Relaxed surfaces of Sc2HOS (P3m1)

Miller indices refer to the conventional cell with roughly a = 3.5 Å, c = 6.0 Å. A slab's termination, or an adsorbate's site, needn't be the most stable one. Unless it was free, the lattice is the bulk crystal's, which may come from another functional.

A (01-11) slab (4 H, 4 O, 4 S and 8 Sc atoms, net moment 1.8 μB), relaxed in r2SCAN with the first 10 atoms held:
20
Lattice="3.513 0 0 -1.7565 6.8607 0 0 0 24.6826" pbc="T T F"
H 0 5.293 10.177
Sc 1.756 6.246 10.837
S 1.756 1.332 11.005
Sc 0 3.408 11.109
O 1.756 4.342 11.779
H 1.756 6.642 12.904
Sc 1.756 0.735 13.563
S 0 2.681 13.732
Sc 1.756 4.757 13.836
O 0 5.691 14.506
H 1.756 3.84 7.426
S 1.756 6.841 8.069
Sc 0 4.88 8.215
Sc 1.756 1.969 8.578
O 0 2.961 9.03
H 1.756 1.149 15.584
Sc 0 2.053 16.187
Sc 0 6.114 16.52
S 1.756 3.963 16.657
O 0 0.209 17.078
